Relaxed point defects in Ti4AlCoFe6 (P-3m1)

Each is one defect in a periodic cell, named by the atoms that it adds and removes. Nearby atoms may have rearranged, and its site needn't be the most stable one. Unless it was free, the lattice is the bulk crystal's, which may come from another functional.

One Ti vacancy (Al4Co4Fe24Ti15, net moment 42.2 μB), relaxed in r2SCAN:
47
Lattice="-4.8299 0 7.9145 -4.8299 0 -7.9145 4.8299 -8.3657 0" pbc="T T T"
Al 0.002 -8.363 -7.898
Al -2.411 -4.182 -7.896
Fe -1.223 -7.643 -5.879
Fe -4.829 -1.418 -5.866
Fe -2.406 -5.585 -5.85
Fe -3.638 -3.478 -5.841
Ti 0.007 -5.559 -4.53
Ti -2.419 -1.4 -4.412
Co -0.005 -8.361 -3.932
Co -2.424 -4.18 -3.825
Ti -2.405 -6.948 -3.445
Ti -4.826 -2.788 -3.432
Fe 0 -6.936 -2.013
Fe 1.199 -4.879 -2.044
Fe -6.06 -0.714 -2.001
Fe -3.595 -0.718 -1.999
Fe -1.227 -0.717 -2.007
Fe -1.196 -4.871 -1.86
Fe -3.619 -4.872 -1.809
Fe -2.407 -2.788 -1.836
Ti -2.422 -6.987 -0.476
Ti 2.416 -6.967 -0.493
Ti -4.853 -2.785 -0.466
Ti 0.032 -2.771 -0.482
Al -0.001 -8.364 0.02
Al -4.849 -5.583 0.498
Ti 0.025 -5.584 0.516
Ti -7.242 -1.393 0.549
Ti -2.414 -1.368 0.518
Fe -2.422 -5.566 1.839
Fe -3.623 -3.489 1.849
Fe -1.201 -3.484 1.89
Fe -3.6 -7.638 2.034
Fe 1.231 -7.647 2.049
Fe -1.225 -7.635 2.052
Fe -6.013 -3.482 2.067
Fe -4.82 -1.416 2.057
Ti -0.011 -5.555 3.484
Ti -2.406 -1.4 3.466
Co -2.41 -4.18 3.873
Co 0.006 -8.354 3.986
Ti -2.43 -6.959 4.437
Ti -4.824 -2.794 4.458
Fe 0.006 -6.925 5.909
Fe -1.172 -4.885 5.895
Fe -2.411 -2.772 5.885
Fe -3.597 -0.712 5.906

One Fe vacancy (Al4Co4Fe23Ti16, net moment 37.8 μB), relaxed in r2SCAN:
47
Lattice="-4.8299 0 7.9145 -4.8299 0 -7.9145 4.8299 -8.3657 0" pbc="T T T"
Fe -1.232 -7.659 -5.897
Fe -2.402 -5.603 -5.902
Fe -3.641 -3.474 -5.901
Fe -4.825 -1.413 -5.888
Ti 0.048 -5.605 -4.47
Ti -2.424 -1.422 -4.436
Co 0.009 -8.359 -3.957
Co -2.411 -4.185 -3.969
Ti -2.412 -6.961 -3.485
Ti -4.847 -2.772 -3.455
Fe -0.007 -6.95 -1.995
Fe -3.647 -4.885 -2.028
Fe -1.185 -4.877 -2.044
Fe 1.188 -4.895 -2.037
Fe -2.426 -2.754 -2.02
Fe -6.072 -0.695 -1.998
Fe -3.621 -0.702 -1.984
Fe -1.241 -0.706 -2.021
Ti -2.447 -6.953 -0.588
Ti 2.406 -6.973 -0.49
Ti -4.835 -2.777 -0.504
Ti -0.011 -2.782 -0.519
Al -2.413 -4.185 0
Al -9.657 0 -0.001
Al -0.062 -8.33 0.09
Ti -4.811 -5.588 0.5
Ti 0.025 -5.514 0.473
Ti -7.287 -1.447 0.468
Ti -2.431 -1.386 0.511
Fe -3.482 -7.725 2.027
Fe -2.295 -5.677 2.021
Fe -6.008 -3.484 2.014
Fe -3.645 -3.469 2.016
Fe -1.184 -3.475 2.02
Fe 1.188 -7.62 2.092
Fe -4.88 -1.404 2.093
Ti 0.016 -5.552 3.473
Ti -2.438 -1.382 3.465
Co -0.102 -8.309 3.899
Co -2.412 -4.198 3.932
Ti -2.407 -6.983 4.493
Ti -4.837 -2.798 4.452
Fe -0.007 -6.949 5.884
Fe -1.184 -4.888 5.89
Fe -2.425 -2.757 5.875
Fe -3.629 -0.71 5.852
Al -2.405 -4.187 7.9

One Co vacancy (Al4Co3Fe24Ti16, net moment 37.7 μB), relaxed in r2SCAN:
47
Lattice="-4.8299 0 7.9145 -4.8299 0 -7.9145 4.8299 -8.3657 0" pbc="T T T"
Al 0 -8.36 -7.811
Fe -2.411 -5.612 -5.899
Fe -3.646 -3.467 -5.898
Fe -1.223 -7.663 -5.738
Fe -4.83 -1.409 -5.74
Ti 0 -5.526 -4.434
Ti -2.36 -1.413 -4.445
Co -2.415 -4.183 -3.957
Ti -2.47 -6.952 -3.469
Ti -4.83 -2.839 -3.48
Fe 0 -6.956 -2.174
Fe -6.053 -0.703 -2.177
Fe -3.607 -0.703 -2.177
Fe -3.642 -4.892 -2.031
Fe -1.184 -4.899 -2.016
Fe 1.184 -4.899 -2.016
Fe -2.419 -2.754 -2.015
Fe -1.23 -0.702 -1.976
Ti -2.428 -6.97 -0.517
Ti 2.428 -6.97 -0.517
Ti -4.83 -2.799 -0.539
Ti 0 -2.78 -0.464
Al -4.83 -0.006 -0.103
Al -7.235 -4.183 0
Al -2.425 -4.183 0
Ti -4.83 -5.566 0.539
Ti 0 -5.586 0.464
Ti -7.232 -1.395 0.517
Ti -2.428 -1.395 0.517
Fe -1.23 -7.664 1.976
Fe 1.23 -7.664 1.976
Fe -2.419 -5.612 2.015
Fe -6.018 -3.474 2.031
Fe -3.642 -3.474 2.031
Fe -1.184 -3.467 2.016
Fe -4.83 -1.406 1.992
Fe -3.607 -7.663 2.177
Ti 0 -5.588 3.42
Ti -2.47 -1.413 3.469
Co -2.415 -4.183 3.957
Co -4.83 0 3.957
Ti -2.36 -6.952 4.445
Ti -4.83 -2.778 4.494
Fe 0 -6.96 5.923
Fe -1.188 -4.892 5.883
Fe -2.411 -2.754 5.899
Fe -3.6 -0.702 5.939

One Al vacancy (Al3Co4Fe24Ti16, net moment 40.6 μB), relaxed in r2SCAN:
47
Lattice="-4.8299 0 7.9145 -4.8299 0 -7.9145 4.8299 -8.3657 0" pbc="T T T"
Fe -4.83 -1.392 -6.052
Fe -1.21 -7.672 -6.048
Fe -2.411 -5.608 -5.889
Fe -3.645 -3.465 -5.89
Ti 0 -5.583 -4.47
Ti -2.418 -1.391 -4.455
Co 0 -8.364 -4.058
Co -2.411 -4.183 -3.957
Ti -2.418 -6.974 -3.459
Ti -4.83 -2.787 -3.477
Fe 0 -6.956 -2.053
Fe -6.058 -0.703 -2.05
Fe -3.602 -0.703 -2.05
Fe -3.645 -4.901 -2.024
Fe -1.185 -4.895 -2.027
Fe 1.185 -4.895 -2.027
Fe -2.411 -2.758 -2.025
Fe -1.21 -0.694 -1.866
Ti -2.392 -6.96 -0.497
Ti 2.392 -6.96 -0.497
Ti -4.83 -2.788 -0.518
Ti 0 -2.811 -0.494
Al -2.415 -4.183 0
Al 2.415 -4.183 0
Al -4.83 0 0
Ti -4.83 -5.555 0.494
Ti 0 -5.578 0.518
Ti -7.222 -1.406 0.497
Ti -2.438 -1.406 0.497
Fe -3.62 -7.672 1.866
Fe -2.419 -5.608 2.025
Fe -6.015 -3.47 2.027
Fe -3.645 -3.47 2.027
Fe -1.185 -3.465 2.024
Fe -1.228 -7.663 2.05
Fe 1.228 -7.663 2.05
Fe -4.83 -1.409 2.053
Ti 0 -5.578 3.477
Ti -2.412 -1.391 3.459
Co -2.419 -4.183 3.957
Co -4.83 -0.001 4.058
Ti -2.412 -6.974 4.455
Ti -4.83 -2.783 4.47
Fe -1.185 -4.901 5.89
Fe -2.419 -2.758 5.889
Fe -3.62 -0.694 6.048
Fe 0 -6.974 6.052
